Relaxed structures: Fm-3m Ag(111) on P6322 BaAl2O4(0001)

3 cells of Ag(111) on 1 of BaAl2O4(0001), with [1-21] along [11-20]; the film is strained by +3.7% and +3.7% in the plane and −2.7% along its normal. The learned potential PET-MAD placed the film on the substrate, for up to three pairs of terminations. DFT then relaxed up to 6 Å on each side of the interface, with the rest of the substrate held and the rest of the film rigid, and the same atoms of each slab alone.

The interface (Ag15Al10Ba5O20), relaxed in r2SCAN+rVV10:
50
Lattice="5.1834 0 0 -2.5917 4.489 0 0 0 44.8" pbc="T T F"
O 2.599 1.495 6.553
Ba 2.587 4.488 6.813
Al 2.592 1.497 8.283
O 3.359 0.008 8.868
O 0.914 1.577 8.859
O 3.496 2.91 8.865
Al -0.001 2.993 9.343
Ba -0.001 0.001 11.083
O 0 2.989 11.084
Al 0 2.993 12.824
O 1.823 0 13.301
O -0.911 1.579 13.301
O 1.68 2.91 13.301
Al 2.592 1.496 13.779
Ba 0 0 15.518
O 2.592 1.496 15.518
Al 2.592 1.496 17.257
O 3.361 0 17.735
O 0.911 1.579 17.735
O -1.68 2.91 17.735
Al 0 2.993 18.212
Ba 0 0 19.951
O 0 2.993 19.951
Al 0 2.993 21.691
O 1.823 0 22.168
O -0.911 1.579 22.168
O 1.68 2.91 22.168
Al 2.592 1.496 22.643
Ba 5.177 0.002 24.393
O 2.599 1.49 24.382
Al 2.584 1.501 26.122
O 0.898 1.607 26.543
O -1.674 2.909 26.559
O 0.741 4.485 26.577
Al -0.011 2.995 26.985
Ag 3.463 0.016 29.172
Ag 0.856 1.516 29.18
Ag -1.729 3.026 29.178
Ag 1.721 0.017 31.42
Ag 4.305 1.5 31.423
Ag 1.727 3.005 31.421
Ag -0.003 0.018 33.696
Ag 2.589 1.514 33.696
Ag -0.003 3.011 33.696
Ag 3.451 0.02 35.978
Ag 0.859 1.516 35.978
Ag -1.733 3.013 35.978
Ag 1.725 0.018 38.26
Ag -0.867 1.515 38.26
Ag 1.725 3.011 38.26

The strained slab of Fm-3m Ag(111) alone (Ag15), relaxed in r2SCAN+rVV10:
15
Lattice="5.1834 0 0 -2.5917 4.489 0 0 0 22.4" pbc="T T F"
Ag 3.449 0.014 6.676
Ag 0.857 1.511 6.676
Ag -1.733 3.007 6.676
Ag 1.718 0.008 8.929
Ag 4.31 1.503 8.929
Ag 1.719 3.001 8.929
Ag 5.177 0.01 11.197
Ag 2.585 1.507 11.197
Ag -0.007 3.003 11.197
Ag 3.447 0.012 13.479
Ag 0.855 1.509 13.479
Ag 3.447 3.005 13.479
Ag 1.721 0.011 15.762
Ag -0.871 1.507 15.762
Ag 1.721 3.003 15.762

The interface (Ag15Al10Ba5O20), relaxed in r2SCAN+rVV10:
50
Lattice="5.1834 0 0 -2.5917 4.489 0 0 0 46.08" pbc="T T F"
Al 2.585 1.495 7.067
O 3.333 0.004 7.285
O 0.919 1.592 7.278
O 3.5 2.888 7.298
Al -0.005 2.991 7.718
O 0.004 2.99 9.468
Ba 2.587 4.488 9.451
Al 0 2.993 11.206
O 1.823 0 11.684
O -0.911 1.579 11.684
O 1.68 2.91 11.684
Al 2.592 1.496 12.161
Ba 0 0 13.9
O 2.592 1.496 13.9
Al 2.592 1.496 15.639
O 3.361 0 16.117
O 0.911 1.579 16.117
O -1.68 2.91 16.117
Al 0 2.993 16.594
Ba 0 0 18.334
O 0 2.993 18.334
Al 0 2.993 20.073
O 1.823 0 20.55
O -0.911 1.579 20.55
O 1.68 2.91 20.55
Al 2.592 1.496 21.028
O 2.591 1.502 22.769
Ba 2.591 4.484 22.754
Al 2.591 1.487 24.509
O 0.908 1.575 24.991
O 3.513 2.892 25.004
O 0.761 4.468 24.974
Al 0.003 2.983 25.555
Ba 2.586 4.477 27.005
O 0.024 3.001 27.296
Ag 0.01 3.007 29.647
Ag 2.611 1.507 29.919
Ag 0.008 0.018 30.129
Ag 0.887 1.584 32.178
Ag -1.657 2.94 32.174
Ag 0.787 4.461 32.172
Ag 1.737 0.008 34.447
Ag -0.855 1.504 34.447
Ag 1.737 3.001 34.447
Ag 0.007 0.01 36.73
Ag 2.599 1.506 36.73
Ag 0.007 3.002 36.73
Ag 3.465 0.008 39.012
Ag 0.873 1.504 39.012
Ag -1.718 3.001 39.012
